Relaxed structures: amorphous Sn50In34Al8Si8 oxide

A learned potential made each cell by melting and quenching, and DFT then relaxed it at 0 K.

A cell of the glass, with its volume free (Al3In11O63Si3Sn18), relaxed in r2SCAN+rVV10:
98
Lattice="10.714 0 0 0 10.714 0 0 0 10.714" pbc="T T T"
O 2.895 9.413 0.107
O 8.168 4.613 0.173
In 1.86 6.124 0.337
Sn 8.904 9.342 0.402
Al 9.025 1.926 0.484
Sn 1.117 2.773 0.536
O 5.092 3.41 0.746
O 6.12 6.088 0.876
Si 1.479 9.224 0.919
O 8.347 7.474 1.049
O 7.09 9.726 1.336
O 7.561 2.175 1.422
Sn 9.407 5.755 1.358
O 4.605 0.411 1.719
O 10.348 1.6 1.651
Sn 6.742 4.083 1.65
O 1.699 7.818 1.722
O 2.598 2.455 1.82
O 0.334 4.515 1.846
O 4.609 8.205 1.837
Sn 6.503 7.86 1.891
O 1.534 10.47 1.965
O 9.794 9.406 2.312
O 2.782 5.615 2.378
In 6.632 0.593 2.667
O 8.239 4.76 2.766
Sn 3.655 3.805 2.907
Sn 3.114 0.543 3.084
O 5.434 4.725 3.086
O 10.113 6.682 3.127
Sn 3.268 7.617 3.181
Sn 10.525 0.316 3.273
Sn 0.921 5.385 3.623
O 7.282 7.421 3.653
O 4.214 2.077 3.772
O 6.828 2.293 3.945
O 3.196 9.495 4.029
O 1.507 1.138 4.079
Sn 9.136 8.265 4.062
O 8.274 10.169 4.152
In 8.556 3.335 4.279
O 2.124 3.89 4.278
O 1.782 6.966 4.521
O 9.883 1.812 4.571
O 4.625 7.29 4.601
O 5.865 10.672 4.566
In 6.184 5.872 4.787
O 10.674 9.614 4.867
O 10.461 4.412 5.062
Sn 5.4 1.918 5.438
Sn 0.92 2.535 5.399
O 5.037 3.909 5.624
O 7.752 4.668 5.605
In 4.656 9.292 5.664
Al 7.45 10.462 5.71
O 8.883 7.374 5.892
O 3.941 0.718 6.167
Si 10.58 10.151 6.463
O 6.96 1.275 6.603
Sn 9.3 5.469 6.564
In 1.866 7.338 6.556
O 0.8 0.761 6.699
O 6.578 9.23 6.69
O 5.862 6.306 6.832
O 9.007 10.48 6.829
O 1.978 3.013 6.983
O 3.544 8.32 7.112
Sn 4.629 4.81 7.327
O 0.288 6.247 7.347
O 0.51 8.937 7.315
O 2.872 5.608 7.428
In 2.747 1.201 7.781
O 9.933 3.893 7.787
In 7.219 7.611 7.834
O 4.43 2.929 8.159
In 1.234 4.508 8.216
O 8.418 5.872 8.379
In 7.728 0.701 8.461
O 3.901 10.307 8.731
In 10.436 7.712 8.913
O 7.638 2.842 9.019
Sn 3.554 8.332 9.113
Al 8.857 4.186 9.235
O 5.631 5.027 9.214
O 1.78 7.451 9.229
O 8.575 8.684 9.179
O 5.669 7.74 9.411
Sn 5.743 2.968 9.627
O 5.841 0.987 9.861
O 2.332 1.487 9.97
O 1.945 4.241 10.14
O 8.782 0.464 10.244
O 10.067 3.004 10.246
Si 5.347 6.308 10.19
O 3.78 6.568 10.357
O 10.515 6.204 10.465
Sn 3.99 0.439 10.553
O 0.193 9.216 10.637

A cell of the glass, with its volume free (Al2In12O63Si3Sn18), relaxed in r2SCAN+rVV10:
98
Lattice="10.7771 0 0 0 10.7771 0 0 0 10.7771" pbc="T T T"
In 0.821 1.646 0.005
O 6.904 8.344 0.137
Sn 2.751 6.384 0.17
Sn 1.818 9.453 0.214
O 4.712 6.853 0.436
O 4.441 3.708 0.549
O 7.872 2.571 0.667
O 7.02 5.119 0.693
Si 10.476 6.077 0.681
Sn 8.791 8.787 0.727
O 9.544 4.73 0.998
O 10.75 9.199 1.101
O 2.12 0.329 1.313
Al 8.472 0.901 1.35
Sn 5.979 2.643 1.388
O 1.396 3.183 1.358
O 10.113 1.458 1.531
O 2.696 8.09 1.481
O 4.887 10.049 1.844
O 2.717 5.465 1.98
O 0.331 6.579 2.042
Sn 3.147 3.508 2.186
O 8.33 10.057 2.192
O 4.353 1.906 2.367
Sn 8.064 5.321 2.42
O 7.115 1.414 2.542
O 8.656 7.339 2.647
Sn 4.419 8.178 2.568
In 10.758 2.881 2.883
Sn 3.241 0.38 2.97
O 6.251 3.825 3.108
In 10.685 8.362 3.11
O 6.199 8.572 3.498
O 9.006 3.961 3.556
In 6.458 10.559 3.611
O 2.105 1.939 3.664
O 6.809 6.012 3.813
O 4.263 6.656 3.83
O 3.283 9.381 3.825
O 3.694 4.257 4.012
Sn 2.334 5.884 4.068
O 0.52 10.127 4.118
Al 5.316 5.11 4.175
O 0.846 4.44 4.355
In 7.567 2.62 4.468
O 1.202 7.444 4.472
Sn 7.624 7.643 4.55
O 4.637 0.676 4.827
O 10.423 2.07 4.858
O 7.794 0.62 4.954
O 9.229 8.732 5.118
In 9.743 0.072 5.336
In 1.92 9.234 5.43
O 8.961 6.253 5.536
Sn 1.562 2.241 5.572
Sn 10.161 4.598 5.815
O 5.696 4.977 5.964
O 2.656 6.015 6.124
Si 4.652 1.595 6.174
O 6.103 2.339 6.2
O 3.453 2.765 6.19
O 8.453 3.613 6.209
O 6.624 8.349 6.158
O 1.741 0.461 6.451
O 0.74 3.47 6.888
Sn 9.742 7.584 6.864
In 3.901 4.736 7.041
O 0.604 8.579 7.085
O 3.152 8.983 7.154
O 9.515 0.091 7.391
Sn 6.852 3.896 7.361
O 10.715 5.843 7.459
O 4.364 0.944 7.684
Si 6.804 8.425 7.745
In 2.074 7.234 7.783
O 8.352 8.071 8.162
Sn 2.65 10.647 8.181
O 6.561 9.945 8.446
O 5.18 3.944 8.476
O 5.789 7.37 8.491
Sn 8.112 0.517 8.591
O 7.645 2.463 8.689
In 1.078 4.203 8.816
O 7.639 5.151 8.896
O 2.858 5.483 8.857
O 2.259 2.412 9.292
In 4.283 2.409 9.534
O 1.065 10.677 9.512
O 10.305 3.025 9.61
O 1.913 7.832 9.791
O 3.59 10.044 9.888
Sn 8.565 3.808 10.116
Sn 6.405 6.498 10.161
O 0.887 5.513 10.501
In 5.539 9.985 10.526
O 8.432 10.733 10.498
O 5.666 1.294 10.58
O 9.401 7.047 10.683

A cell of the glass, with its volume free (Al4In12O64Si2Sn18), relaxed in r2SCAN+rVV10:
100
Lattice="10.8582 0 0 0 10.8582 0 0 0 10.8582" pbc="T T T"
O 4.15 6.03 0.001
O 6.934 6.299 0.264
O 10.811 1.75 0.44
O 8.207 2.519 0.409
O 3.246 2.921 0.424
Sn 0.112 10.574 0.442
O 9.059 9.821 0.566
O 9.746 5.448 0.961
O 6.194 1.489 1.144
O 4.616 8.638 1.19
In 3.758 4.676 1.459
In 4.014 1.408 1.641
In 6.266 9.961 1.594
Sn 8.229 6.593 1.742
Sn 0.619 6.314 1.794
O 1.669 4.641 1.87
O 9.972 7.762 2.044
In 0.88 2.725 2.078
O 7.481 8.394 2.262
Sn 7.997 1.904 2.429
Al 9.031 9.394 2.431
O 10.688 10.297 2.414
O 1.946 7.728 2.459
Al 3.718 7.796 2.468
O 2.247 1.119 2.622
O 4.532 6.225 2.689
O 7.904 10.844 2.787
O 4.961 0.059 2.928
O 9.664 2.734 2.959
O 4.08 3.37 3.064
O 7.534 5.885 3.448
In 0.585 8.805 3.753
O 6.659 2.236 3.94
O 0.026 6.058 3.875
O 4.257 8.446 4.006
O 1.192 2.883 4.135
O 9.349 8.986 4.303
In 5.617 6.682 4.44
Si 3.929 4.043 4.529
Sn 5.723 0.487 4.686
Sn 2.31 1.305 4.708
O 1.692 10.25 4.754
O 2.958 5.299 4.888
In 8.842 6.336 5.014
In 10.26 2.803 5.109
O 5.409 4.534 5.15
O 6.714 9.758 5.33
O 8.732 4.2 5.399
O 3.925 0.204 5.525
O 8.806 1.336 5.53
O 1.579 7.872 5.495
O 3.586 2.81 5.564
Sn 1.153 5.892 5.581
Sn 3.191 9.127 5.598
Sn 7.153 3.131 5.745
Sn 8.662 10.212 5.759
O 7.032 7.132 5.903
O 6.256 1.407 6.422
O 1.116 1.601 6.41
O 0.502 4.196 6.391
O 10.236 6.68 6.434
O 4.395 7.881 6.532
O 10.4 9.893 6.693
Sn 6.15 8.486 7.196
In 4.517 3.851 7.325
O 6.629 3.814 7.5
In 0.375 8.129 7.528
O 7.815 9.683 7.649
O 1.606 6.406 7.791
O 1.999 9.731 7.752
Sn 0.483 0.359 7.865
Sn 1.108 3.219 7.958
Al 5.752 0.907 8.077
O 10.144 2.126 8.143
O 5.049 10.131 8.088
O 4.443 2.021 8.326
O 4.713 5.659 8.283
O 2.816 3.947 8.708
O 6.701 7.39 8.809
O 1.786 1.506 8.997
In 6.721 5.171 9.129
O 9.776 7.843 9.113
O 6.952 1.251 9.341
O 8.722 4.568 9.301
Sn 2.934 6.125 9.257
O 3.83 8.052 9.382
Sn 3.268 9.938 9.377
O 10.161 10.583 9.357
Sn 8.468 9.323 9.551
Al 3.32 2.204 9.671
O 0.41 4.048 9.679
In 10.288 5.933 9.74
Sn 9.678 2.88 9.947
O 3.972 0.605 10.447
O 5.902 3.596 10.351
Sn 5.49 7.615 10.525
O 6.627 9.372 10.456
Si 6.677 2.233 10.592
O 1.287 6.524 10.601
O 1.735 9.731 10.663

A cell of the glass, with its volume free (Al2In12O63Si3Sn18), relaxed in r2SCAN+rVV10:
98
Lattice="10.8062 0 0 0 10.8062 0 0 0 10.8062" pbc="T T T"
O 8.406 4.407 0.09
O 9.022 7.039 0.153
O 6.644 8.136 0.154
Sn 7.314 2.809 0.48
In 4.509 1.054 0.663
Sn 2.354 6.223 0.881
Sn 9.833 5.346 1.018
Si 7.868 7.707 1.12
O 5.496 2.929 1.196
O 8.407 9.273 1.383
O 3.611 10.096 1.448
Sn 1.394 2.828 1.47
O 4.037 7.237 1.502
O 6.258 0.107 1.672
O 10.349 3.524 1.704
Sn 10.137 10.256 1.719
O 2.557 4.432 1.86
O 8.274 1.905 1.988
O 3.054 1.835 2.059
O 0.485 1.069 2.272
O 7.493 6.735 2.34
O 0.772 9.137 2.389
O 10.237 6.399 2.587
In 4.252 3.534 2.756
In 2.327 10.699 2.899
O 1.895 6.658 3.059
Sn 7.065 0.866 3.325
In 9.9 2.208 3.55
O 9.091 10.741 3.535
O 4.911 5.286 3.637
Sn 3.909 7.131 3.592
O 0.92 3.443 3.74
O 5.467 2.076 3.767
Al 1.117 8.263 3.893
Sn 0.26 5.398 4.09
O 2.832 8.867 4.087
Sn 7.718 6.689 4.326
O 5.781 7.89 4.343
O 8.984 4.996 4.448
O 8.106 2.042 4.62
O 2.713 0.859 4.73
O 8.758 8.272 4.681
O 5.771 10.543 4.749
O 3.476 3.36 5.049
O 0.499 9.704 4.959
Al 9.548 9.788 5.037
O 0.397 7.169 5.115
Sn 4.593 1.463 5.47
O 3.459 6.453 5.472
Si 5.647 9.062 5.507
O 10.748 1.915 5.666
Sn 1.591 3.016 5.671
In 7.749 3.704 5.704
Sn 4.73 4.88 5.73
O 6.703 5.526 5.652
O 0.736 4.815 5.961
In 2.336 10.015 6.09
O 5.658 3.017 6.396
O 4.296 8.961 6.365
O 6.905 8.843 6.541
O 8.95 10.535 6.574
O 3.612 0.721 7.085
Sn 0.279 6.788 7.077
O 6.444 0.494 7.236
Si 7.536 10.148 7.313
O 9.258 6.067 7.423
O 8.208 2.793 7.521
In 3.49 7.239 7.512
O 1.781 8.519 7.452
In 10.043 1.724 7.623
O 4.421 5.305 7.614
O 2.141 2.98 7.661
O 0.798 0.386 8.095
O 1.702 6.022 8.178
In 6.023 2.07 8.402
O 10.308 8.2 8.43
O 10.445 3.594 8.724
In 8.496 4.513 8.725
Sn 2.577 1.28 8.766
In 8.379 7.564 8.835
O 7.846 9.608 8.844
O 7.069 6.074 8.88
Sn 1.533 4.294 9.168
O 4.457 7.525 9.339
Sn 0.872 9.339 9.324
In 5.199 5.473 9.522
O 4.257 1.979 9.562
O 6.459 3.692 9.559
O 2.624 10.265 9.67
O 7.453 1.224 10.058
O 5.18 10.27 10.095
O 3.235 5.07 10.196
O 1.651 2.52 10.293
O 10.435 10.303 10.587
O 1.937 7.982 10.657
Sn 3.86 8.829 10.726
Sn 7.041 10.149 10.716
O 0.698 5.394 10.773
